Relaxed point defects in InGaSb2 (P-4m2)

Each is one defect in a periodic cell, named by the atoms that it adds and removes. Nearby atoms may have rearranged, and its site needn't be the most stable one. Unless it was free, the lattice is the bulk crystal's, which may come from another functional.

Sb in place of one Ga atom (Ga23In24Sb49, charge +2), relaxed in r2SCAN+rVV10:
96
Lattice="0 8.9094 12.6927 8.9094 -13.3641 0 8.9094 13.3641 0" pbc="T T T"
In 8.915 -0.01 0
In 13.355 -0.01 -0.001
In 8.914 4.461 0.004
In 13.36 4.461 0.002
Sb 8.737 -11.138 1.586
Sb 4.633 2.224 1.588
Sb 8.896 -6.665 1.686
Sb 4.475 -2.246 1.692
Sb 8.917 -2.23 1.691
Sb 13.361 -2.231 1.69
Sb 8.927 2.223 1.677
Sb 13.35 2.224 1.677
Sb 4.472 6.698 1.689
Sb 8.916 6.681 1.69
Sb 13.362 6.681 1.69
Sb 8.896 11.12 1.688
Ga 11.137 -6.615 3.114
Ga 11.139 11.073 3.113
Ga 6.673 -6.673 3.166
Ga 6.7 -2.242 3.171
Ga 11.138 -2.22 3.169
Sb 2.228 2.23 3.156
Ga 6.767 2.223 3.247
Ga 11.138 2.229 3.192
Ga 15.512 2.228 3.244
Ga 6.695 6.692 3.167
Ga 11.138 6.676 3.169
Ga 6.671 11.125 3.166
Sb 6.682 -4.459 4.645
Sb 11.137 -0.002 4.647
Sb 15.567 -0.021 4.648
Sb 11.136 4.458 4.649
Sb 6.684 8.908 4.643
Sb 11.136 -4.442 4.652
Sb 6.707 -0.023 4.654
Sb 6.707 4.473 4.65
Sb 15.568 4.474 4.651
Sb 11.135 8.899 4.652
Sb 2.226 4.603 4.759
Sb 11.136 13.222 4.756
In 8.905 -4.453 6.34
In 4.459 8.91 6.337
In 8.904 8.903 6.343
In 13.368 8.904 6.34
In 4.532 0.014 6.394
In 8.93 0.004 6.363
In 13.345 0.005 6.361
In 4.535 4.44 6.392
In 17.739 4.44 6.395
In 8.926 4.459 6.364
In 13.345 4.46 6.363
In 8.829 13.379 6.393
Sb 8.914 -6.671 8.04
Sb 8.91 -2.233 8.034
Sb 8.914 2.229 8.042
Sb 13.367 2.229 8.041
Sb 4.455 6.693 8.038
Sb 8.915 6.686 8.04
Sb 13.36 6.686 8.039
Sb 4.459 11.131 8.031
Sb 8.916 11.123 8.039
Sb 13.361 11.122 8.039
Sb 4.461 2.227 8.073
Sb 8.91 15.591 8.074
Ga 6.686 -2.229 9.511
Ga 11.139 -2.23 9.496
Ga 6.704 2.232 9.535
Ga 11.139 2.244 9.514
Ga 2.23 6.666 9.513
Ga 6.688 6.679 9.514
Ga 11.137 6.688 9.52
Ga 15.586 6.677 9.513
Ga 6.678 11.136 9.512
Ga 11.137 11.138 9.523
Ga 6.666 15.595 9.535
Ga 11.139 15.59 9.544
Sb 6.668 -0.008 10.988
Sb 11.139 -0.004 10.964
Sb 2.228 4.456 10.999
Sb 6.685 4.46 10.992
Sb 11.137 4.461 10.99
Sb 15.588 4.459 10.993
Sb 2.23 8.91 10.967
Sb 6.699 8.91 10.982
Sb 11.135 8.911 10.99
Sb 15.572 8.909 10.98
Sb 6.698 13.355 10.988
Sb 11.137 13.357 10.995
In 8.919 0.072 12.645
In 4.451 8.836 12.647
In 4.448 13.433 12.648
In 8.911 22.201 12.641
In 4.46 4.441 12.682
In 8.912 4.47 12.68
In 13.36 4.468 12.681
In 8.904 17.805 12.682

One interstitial In atom (Ga24In25Sb48, charge +3), relaxed in r2SCAN+rVV10:
97
Lattice="0 8.9094 12.6927 8.9094 -13.3641 0 8.9094 13.3641 0" pbc="T T T"
In 8.802 -8.821 0.013
In 17.731 -0.06 -0.001
In 8.911 -0.005 0.001
In 13.332 -0.01 0.004
In 2.212 2.203 0.004
In 4.546 4.542 0.005
Sb 8.909 -6.634 1.718
Sb 4.438 -2.25 1.717
Sb 8.908 -2.219 1.695
Sb 13.352 -2.225 1.695
Sb 8.937 2.242 1.665
Sb 13.314 2.237 1.661
Sb 4.439 6.723 1.716
Sb 8.911 6.699 1.691
Sb 13.352 6.696 1.691
Sb 8.911 11.113 1.723
Sb 8.792 -11.101 1.783
Sb 4.549 2.252 1.766
Ga 6.662 -6.661 3.158
Ga 11.129 -6.668 3.191
Ga 6.689 -2.235 3.161
Ga 11.13 -2.221 3.17
Ga 11.127 2.234 3.185
Ga 6.689 6.7 3.156
Ga 11.132 6.689 3.166
Ga 6.656 11.122 3.169
Ga 11.131 11.125 3.188
Ga 2.22 2.245 3.263
Ga 6.857 2.217 3.283
Ga 15.387 2.207 3.29
Sb 6.668 -4.456 4.646
Sb 11.129 -4.442 4.644
Sb 11.123 0.002 4.64
Sb 6.669 4.48 4.647
Sb 11.126 4.459 4.643
Sb 15.577 4.474 4.646
Sb 6.677 8.901 4.647
Sb 2.219 -0.022 4.657
Sb 6.679 -0.031 4.663
Sb 15.571 -0.039 4.671
Sb 2.217 4.486 4.68
Sb 11.131 8.897 4.654
In 8.904 -4.442 6.324
In 8.917 -0.001 6.348
In 13.328 -0.002 6.345
In 8.907 4.492 6.336
In 13.338 4.483 6.344
In 4.44 8.912 6.33
In 8.9 8.913 6.336
In 13.358 8.911 6.341
In 4.447 0.006 6.351
In 4.455 4.444 6.356
In 17.794 4.445 6.354
In 8.899 13.37 6.35
Sb 8.858 -6.672 8.015
Sb 8.878 -2.23 8.032
Sb 4.445 2.224 8.038
Sb 8.876 2.237 8.022
Sb 13.373 2.226 8.029
Sb 4.472 6.685 8.024
Sb 8.894 6.694 8.042
Sb 13.353 6.691 8.048
Sb 4.472 11.134 8.026
Sb 8.916 11.131 8.026
Sb 13.351 11.133 8.027
Sb 8.902 15.586 8.036
Ga 11.13 -2.252 9.437
Ga 11.116 2.415 9.406
Ga 2.207 6.483 9.401
Ga 6.659 -2.232 9.505
Ga 6.66 2.248 9.52
Ga 6.676 6.678 9.523
Ga 11.12 6.711 9.505
Ga 15.57 6.674 9.526
Ga 6.692 11.142 9.495
Ga 11.133 11.13 9.509
Ga 11.126 15.548 9.502
Ga 6.684 15.609 9.515
Sb 2.213 8.784 10.894
Sb 6.643 -0.003 10.955
Sb 11.126 0.064 10.953
Sb 6.671 4.461 10.995
Sb 11.125 4.502 11.008
Sb 15.577 4.455 10.994
Sb 6.708 8.923 10.968
Sb 11.124 8.915 10.988
Sb 15.544 8.915 10.98
Sb 11.134 13.339 10.98
Sb 6.714 13.364 10.957
Sb 11.122 17.743 10.996
In 4.446 4.461 12.676
In 8.888 4.478 12.688
In 13.36 4.474 12.688
In 4.515 8.844 12.676
In 8.918 13.396 12.684
In 13.349 13.395 12.685
In 8.889 17.824 12.677

One interstitial Ga atom (Ga25In24Sb48, charge +3), relaxed in r2SCAN+rVV10:
97
Lattice="0 8.9094 12.6927 8.9094 -13.3641 0 8.9094 13.3641 0" pbc="T T T"
Sb 8.919 -11.047 1.634
Sb 8.926 11.058 1.638
Sb 8.92 -6.645 1.708
Sb 4.489 -2.234 1.696
Sb 8.922 -2.21 1.709
Sb 13.351 -2.237 1.698
Sb 4.491 2.243 1.684
Sb 8.918 2.223 1.698
Sb 13.348 2.241 1.684
Sb 4.468 6.684 1.695
Sb 8.921 6.659 1.7
Sb 13.375 6.685 1.697
Ga 6.686 -6.655 3.161
Ga 11.15 -6.656 3.16
Ga 6.699 -2.224 3.173
Ga 11.135 -2.221 3.176
Ga 6.7 2.233 3.169
Ga 11.135 2.234 3.166
Ga 2.287 2.283 3.164
Ga 15.55 2.286 3.166
Ga 6.689 6.671 3.158
Ga 11.148 6.669 3.158
Ga 6.644 11.089 3.175
Ga 11.197 11.088 3.179
Ga 8.914 13.373 3.172
Sb 6.704 0.004 4.64
Sb 11.131 0.007 4.643
Sb 6.699 4.452 4.647
Sb 11.138 4.451 4.65
Sb 6.697 -4.443 4.656
Sb 11.143 -4.445 4.656
Sb 2.316 0.007 4.727
Sb 15.516 0.006 4.726
Sb 2.241 4.491 4.652
Sb 15.59 4.495 4.654
Sb 6.684 8.878 4.659
Sb 11.157 8.875 4.662
In 8.915 -8.9 6.328
In 8.919 -4.447 6.344
In 8.915 0.007 6.345
In 4.471 4.48 6.323
In 8.916 4.459 6.342
In 13.362 4.482 6.33
In 4.454 8.908 6.341
In 8.919 8.905 6.333
In 13.384 8.909 6.34
In 4.565 0.017 6.423
In 13.269 0.012 6.429
In 8.913 13.369 6.43
Sb 8.922 -6.683 8.043
Sb 8.915 -2.224 8.047
Sb 8.921 2.233 8.044
Sb 4.474 6.681 8.05
Sb 8.922 6.684 8.046
Sb 4.471 2.271 8.057
Sb 13.377 2.275 8.063
Sb 13.367 6.689 8.054
Sb 4.466 11.115 8.066
Sb 8.917 11.104 8.073
Sb 13.368 11.119 8.062
Sb 8.922 15.625 8.072
Ga 6.691 -2.224 9.512
Ga 11.137 -2.221 9.506
Ga 6.701 2.253 9.516
Ga 11.141 2.255 9.511
Ga 2.242 6.687 9.495
Ga 6.696 6.691 9.513
Ga 11.139 6.691 9.516
Ga 15.599 6.686 9.497
Ga 6.688 11.131 9.533
Ga 11.144 11.136 9.53
Ga 6.686 15.602 9.521
Ga 11.152 15.601 9.517
Sb 6.666 0.013 10.976
Sb 11.173 0.013 10.968
Sb 2.278 4.465 10.981
Sb 6.704 4.469 11.001
Sb 11.14 4.468 11.002
Sb 15.577 4.463 10.983
Sb 2.257 8.912 10.97
Sb 6.689 8.903 11.011
Sb 11.147 8.91 11.007
Sb 15.579 8.905 10.982
Sb 6.698 13.367 10.991
Sb 11.14 13.372 10.991
In 8.924 -4.45 12.609
In 8.921 0.126 12.603
In 8.927 17.725 12.607
In 4.483 4.455 12.683
In 8.921 4.488 12.69
In 13.365 4.455 12.68
In 4.46 8.913 12.688
In 8.918 8.916 12.684
In 13.37 8.909 12.691
In 4.471 13.381 12.672
In 8.917 13.356 12.681
In 13.362 13.38 12.673

One interstitial Ga atom (Ga25In24Sb48, charge +2, atomic moments summing to 0.6 μB), relaxed in r2SCAN+rVV10:
97
Lattice="0 8.9094 12.6927 8.9094 -13.3641 0 8.9094 13.3641 0" pbc="T T T"
In 8.92 -4.424 -0.001
Sb 8.916 -11.048 1.631
Sb 8.924 11.058 1.639
Sb 8.918 -6.645 1.703
Sb 4.488 -2.231 1.69
Sb 8.922 -2.211 1.699
Sb 13.348 -2.234 1.688
Sb 4.488 2.239 1.677
Sb 8.917 2.222 1.69
Sb 13.345 2.237 1.676
Sb 4.464 6.684 1.69
Sb 8.919 6.66 1.694
Sb 13.372 6.685 1.692
Ga 6.684 -6.657 3.164
Ga 11.149 -6.658 3.163
Ga 6.7 -2.225 3.174
Ga 11.135 -2.223 3.175
Ga 6.698 2.234 3.167
Ga 11.134 2.233 3.167
Ga 2.286 2.279 3.167
Ga 15.546 2.284 3.168
Ga 6.688 6.67 3.158
Ga 11.146 6.669 3.16
Ga 6.641 11.089 3.174
Ga 11.196 11.086 3.181
Ga 8.914 13.375 3.165
Sb 6.703 0.005 4.634
Sb 11.129 0.005 4.636
Sb 2.237 4.49 4.649
Sb 6.698 4.452 4.641
Sb 11.136 4.451 4.644
Sb 6.696 -4.444 4.651
Sb 11.141 -4.445 4.651
Sb 2.315 0.006 4.72
Sb 15.515 0.005 4.717
Sb 15.591 4.493 4.651
Sb 6.684 8.877 4.654
Sb 11.152 8.876 4.659
In 8.914 -8.901 6.331
In 8.918 -4.449 6.346
In 8.915 0.009 6.349
In 4.471 4.478 6.325
In 8.915 4.461 6.342
In 13.361 4.479 6.331
In 4.455 8.907 6.34
In 8.915 8.905 6.338
In 13.382 8.908 6.341
In 4.569 0.016 6.43
In 13.264 0.009 6.434
In 8.911 13.366 6.429
Sb 8.919 -6.683 8.035
Sb 8.914 -2.224 8.039
Sb 8.92 2.236 8.039
Sb 4.472 6.682 8.04
Sb 8.918 6.683 8.04
Sb 13.366 6.688 8.044
Sb 4.47 2.272 8.053
Sb 13.373 2.274 8.057
Sb 4.464 11.113 8.06
Sb 8.916 11.104 8.067
Sb 13.369 11.117 8.057
Sb 8.919 15.624 8.064
Ga 6.692 -2.223 9.516
Ga 11.136 -2.222 9.507
Ga 6.701 2.254 9.519
Ga 11.139 2.255 9.514
Ga 2.24 6.684 9.493
Ga 6.693 6.689 9.514
Ga 11.139 6.69 9.514
Ga 15.597 6.684 9.497
Ga 6.688 11.13 9.533
Ga 11.143 11.136 9.53
Ga 6.684 15.597 9.521
Ga 11.15 15.595 9.517
Sb 6.666 0.014 10.974
Sb 11.176 0.012 10.965
Sb 2.276 4.463 10.973
Sb 6.7 4.469 10.998
Sb 11.138 4.469 10.997
Sb 15.572 4.461 10.976
Sb 2.257 8.91 10.964
Sb 6.687 8.903 11.004
Sb 11.144 8.908 10.998
Sb 15.577 8.905 10.976
Sb 6.695 13.366 10.987
Sb 11.142 13.37 10.989
In 8.923 -4.451 12.609
In 8.923 0.129 12.603
In 8.925 17.717 12.601
In 4.478 4.455 12.688
In 13.362 4.453 12.683
In 4.46 8.911 12.689
In 8.917 8.914 12.683
In 13.367 8.908 12.689
In 4.472 13.379 12.678
In 8.917 13.353 12.682
In 13.363 13.379 12.679

One Sb vacancy (Ga24In24Sb47, charge +3), relaxed in r2SCAN+rVV10:
95
Lattice="0 8.9094 12.6927 8.9094 -13.3641 0 8.9094 13.3641 0" pbc="T T T"
In 8.908 -4.491 0.011
In 4.505 -0.047 0.021
In 8.901 -0.03 0.004
In 13.311 -0.049 0.011
In 4.499 4.494 0.022
In 8.9 4.471 0.005
In 13.302 4.501 0.016
In 8.906 8.936 0.012
Sb 13.244 2.224 1.641
Sb 4.487 -2.255 1.703
Sb 8.908 -2.26 1.701
Sb 13.33 -2.256 1.696
Sb 4.569 2.223 1.652
Sb 8.903 2.218 1.67
Sb 4.485 6.699 1.702
Sb 8.9 6.698 1.695
Sb 13.317 6.703 1.699
Sb 8.908 -6.725 1.769
Sb 8.908 11.173 1.764
Ga 6.614 -6.663 3.162
Ga 11.191 -6.668 3.173
Ga 6.697 -2.243 3.195
Ga 11.118 -2.243 3.188
Ga 6.746 2.217 3.214
Ga 11.065 2.213 3.199
Ga 6.696 6.683 3.191
Ga 11.105 6.673 3.192
Ga 6.624 11.111 3.163
Ga 11.192 11.109 3.173
Ga 2.722 2.22 3.488
Ga 15.084 2.226 3.48
Sb 11.127 -0.014 4.648
Sb 11.115 4.44 4.648
Sb 6.67 -4.467 4.661
Sb 11.13 -4.466 4.657
Sb 6.687 -0.014 4.656
Sb 2.212 4.489 4.683
Sb 6.695 4.452 4.653
Sb 15.6 4.497 4.673
Sb 6.687 8.907 4.654
Sb 11.121 8.897 4.655
Sb 6.692 13.318 4.671
Sb 11.117 13.319 4.676
In 8.901 -4.47 6.34
In 8.91 0.004 6.35
In 4.455 8.898 6.336
In 13.346 8.89 6.345
In 4.48 0.006 6.371
In 13.333 0.001 6.363
In 8.907 4.446 6.367
In 13.322 4.446 6.354
In 4.49 4.455 6.369
In 8.903 8.898 6.357
In 8.901 13.39 6.402
In 8.9 17.79 6.403
Sb 8.905 -6.677 8.042
Sb 8.911 -2.238 8.017
Sb 4.444 2.227 8.05
Sb 8.908 2.213 8.046
Sb 13.372 2.227 8.042
Sb 4.471 6.689 8.044
Sb 8.908 6.672 8.043
Sb 13.347 6.669 8.042
Sb 4.472 11.12 8.022
Sb 8.906 11.126 8.035
Sb 13.338 11.123 8.021
Sb 8.905 15.591 8.09
Ga 6.678 -2.23 9.451
Ga 11.139 -2.232 9.46
Ga 6.678 2.24 9.51
Ga 11.139 2.237 9.505
Ga 2.234 6.657 9.499
Ga 6.694 6.666 9.529
Ga 11.121 6.661 9.528
Ga 15.576 6.65 9.501
Ga 6.683 11.132 9.515
Ga 11.124 11.127 9.521
Ga 6.668 15.595 9.545
Ga 11.14 15.596 9.545
Sb 6.582 -0.034 10.96
Sb 11.222 -0.031 10.963
Sb 6.687 4.441 11.004
Sb 11.124 4.435 11
Sb 2.217 4.463 11.002
Sb 15.593 4.461 11.007
Sb 2.319 8.925 10.961
Sb 6.695 8.903 10.979
Sb 11.115 8.896 10.983
Sb 15.498 8.928 10.951
Sb 6.689 13.353 10.985
Sb 11.112 13.353 10.985
In 8.898 0.358 12.398
In 8.908 21.909 12.391
In 13.356 4.448 12.678
In 4.451 4.455 12.676

One interstitial In atom (Ga24In25Sb48, charge +2, atomic moments summing to 0.6 μB), relaxed in r2SCAN+rVV10:
97
Lattice="0 8.9094 12.6927 8.9094 -13.3641 0 8.9094 13.3641 0" pbc="T T T"
In 8.824 -8.83 0.006
In 17.732 -0.064 0.008
In 13.341 -0.014 0.003
Sb 8.907 -6.64 1.71
Sb 4.445 -2.252 1.709
Sb 8.913 -2.226 1.69
Sb 13.351 -2.229 1.693
Sb 8.938 2.231 1.662
Sb 13.317 2.232 1.665
Sb 4.445 6.716 1.705
Sb 8.908 6.691 1.688
Sb 13.352 6.696 1.685
Sb 8.903 11.107 1.719
Sb 8.778 -11.125 1.783
Sb 4.569 2.24 1.773
Ga 6.664 -6.657 3.159
Ga 11.132 -6.666 3.177
Ga 6.691 -2.235 3.159
Ga 11.131 -2.223 3.173
Ga 2.221 2.232 3.244
Ga 11.127 2.234 3.185
Ga 6.685 6.7 3.16
Ga 11.132 6.689 3.164
Ga 6.656 11.123 3.172
Ga 11.133 11.123 3.178
Ga 6.841 2.225 3.276
Ga 15.411 2.223 3.283
Sb 6.667 -4.447 4.643
Sb 11.129 -4.445 4.644
Sb 11.127 0.004 4.642
Sb 6.673 4.488 4.649
Sb 11.126 4.464 4.642
Sb 15.58 4.492 4.65
Sb 6.672 8.907 4.648
Sb 11.13 8.902 4.646
Sb 2.22 -0.025 4.65
Sb 6.681 -0.032 4.659
Sb 15.575 -0.034 4.665
Sb 2.22 4.483 4.655
In 8.902 -4.448 6.326
In 4.449 0.005 6.347
In 4.452 4.437 6.345
In 17.804 4.437 6.341
In 8.907 4.493 6.347
In 13.343 4.494 6.346
In 4.439 8.906 6.335
In 8.902 8.914 6.333
In 13.354 8.917 6.338
In 8.9 13.366 6.347
In 8.918 -0.002 6.354
In 13.336 -0.008 6.353
Sb 8.861 -6.679 8.008
Sb 8.881 -2.234 8.038
Sb 4.448 2.221 8.036
Sb 8.881 2.239 8.019
Sb 13.385 2.235 8.015
Sb 4.47 6.678 8.019
Sb 8.899 6.703 8.042
Sb 13.345 6.703 8.047
Sb 4.465 11.126 8.036
Sb 8.916 11.132 8.022
Sb 13.351 11.137 8.025
Sb 8.906 15.585 8.032
Ga 11.132 2.402 9.417
Ga 2.205 6.512 9.409
Ga 6.658 -2.23 9.509
Ga 11.126 -2.237 9.463
Ga 6.667 2.244 9.517
Ga 6.678 6.675 9.52
Ga 11.12 6.719 9.516
Ga 15.57 6.673 9.518
Ga 6.695 11.138 9.498
Ga 11.133 11.137 9.508
Ga 6.687 15.607 9.515
Ga 11.13 15.565 9.504
Sb 11.127 0.112 10.92
Sb 2.212 8.783 10.912
Sb 6.649 -0.001 10.962
Sb 2.213 4.399 10.998
Sb 6.672 4.458 10.993
Sb 11.128 4.513 11.005
Sb 15.58 4.456 10.992
Sb 6.7 8.918 10.966
Sb 11.13 8.927 10.987
Sb 15.553 8.91 10.973
Sb 6.711 13.362 10.959
Sb 11.136 13.354 10.975
In 4.448 4.457 12.677
In 8.891 4.475 12.682
In 13.362 4.473 12.685
In 4.515 8.852 12.691
In 8.911 8.897 12.689
In 2.213 11.134 12.688
In 4.53 13.44 12.688
In 8.921 13.387 12.687
In 13.348 13.388 12.689
In 8.891 17.814 12.681

In in place of one Sb atom (Ga24In25Sb47, charge -2), relaxed in r2SCAN+rVV10:
96
Lattice="0 8.9094 12.6927 8.9094 -13.3641 0 8.9094 13.3641 0" pbc="T T T"
In 4.45 -4.454 0.001
In 13.362 -4.456 0.002
In 8.903 -4.43 0.009
In 4.415 0.025 0.002
In 8.905 0.019 0.001
In 8.905 8.893 0.006
In 8.905 -13.277 0.069
In 8.909 -8.996 0.061
In 8.914 -11.135 1.712
Sb 8.907 -6.667 1.657
Sb 4.446 -2.222 1.69
Sb 8.908 -2.202 1.695
Sb 13.374 -2.223 1.688
Sb 4.438 2.227 1.728
Sb 8.907 2.23 1.701
Sb 13.375 2.226 1.72
Sb 4.445 6.672 1.687
Sb 8.911 6.659 1.688
Sb 13.375 6.673 1.684
Sb 8.912 11.122 1.666
Ga 2.149 2.224 3.131
Ga 11.138 2.225 3.149
Ga 15.664 2.226 3.113
Ga 6.701 -6.686 3.174
Ga 11.112 -6.689 3.171
Ga 6.675 -2.217 3.175
Ga 11.142 -2.219 3.173
Ga 6.677 2.225 3.152
Ga 6.677 6.675 3.167
Ga 11.143 6.674 3.166
Ga 6.7 11.145 3.176
Ga 11.118 11.142 3.177
Sb 6.679 -4.45 4.645
Sb 11.133 -4.453 4.641
Sb 15.563 0.008 4.644
Sb 2.246 4.45 4.642
Sb 6.676 4.446 4.644
Sb 11.135 4.446 4.641
Sb 15.564 4.447 4.636
Sb 6.676 8.905 4.641
Sb 11.137 8.903 4.641
Sb 2.254 0 4.654
Sb 6.677 0.007 4.656
Sb 11.139 0.007 4.654
In 8.903 -8.906 6.307
In 8.907 -4.458 6.35
In 4.446 4.477 6.34
In 8.906 4.46 6.341
In 13.365 4.477 6.341
In 4.45 8.914 6.346
In 8.906 8.913 6.341
In 13.36 8.916 6.348
In 8.905 13.356 6.311
In 4.449 -0.029 6.366
In 8.909 -0.007 6.353
In 13.369 -0.026 6.36
Sb 8.908 -6.699 8.03
Sb 8.913 -2.235 8.047
Sb 4.445 2.236 8.014
Sb 8.912 2.232 8.036
Sb 13.374 2.235 8.013
Sb 4.475 6.683 8.038
Sb 8.909 6.687 8.044
Sb 13.34 6.685 8.038
Sb 8.909 11.142 8.035
Sb 8.908 15.587 8.016
Sb 4.44 11.124 8.062
Sb 13.385 11.121 8.069
Ga 6.664 2.224 9.502
Ga 11.157 2.227 9.504
Ga 2.238 6.679 9.504
Ga 6.683 6.696 9.535
Ga 11.132 6.697 9.535
Ga 15.577 6.679 9.502
Ga 6.682 11.137 9.521
Ga 11.136 11.139 9.52
Ga 6.685 15.588 9.507
Ga 11.132 15.589 9.507
Ga 6.695 -2.243 9.559
Ga 11.131 -2.24 9.556
Sb 6.715 0.023 10.984
Sb 11.101 0.025 10.984
Sb 2.223 4.449 10.986
Sb 15.589 4.448 10.985
Sb 6.68 4.454 10.989
Sb 11.131 4.457 10.992
Sb 2.186 8.871 10.995
Sb 6.666 8.919 11.012
Sb 11.143 8.921 11.01
Sb 15.628 8.865 10.995
Sb 6.664 13.366 10.997
Sb 11.147 13.367 10.996
In 13.396 8.93 12.69
In 4.418 13.34 12.69
In 13.394 13.34 12.685
In 8.906 13.351 12.682
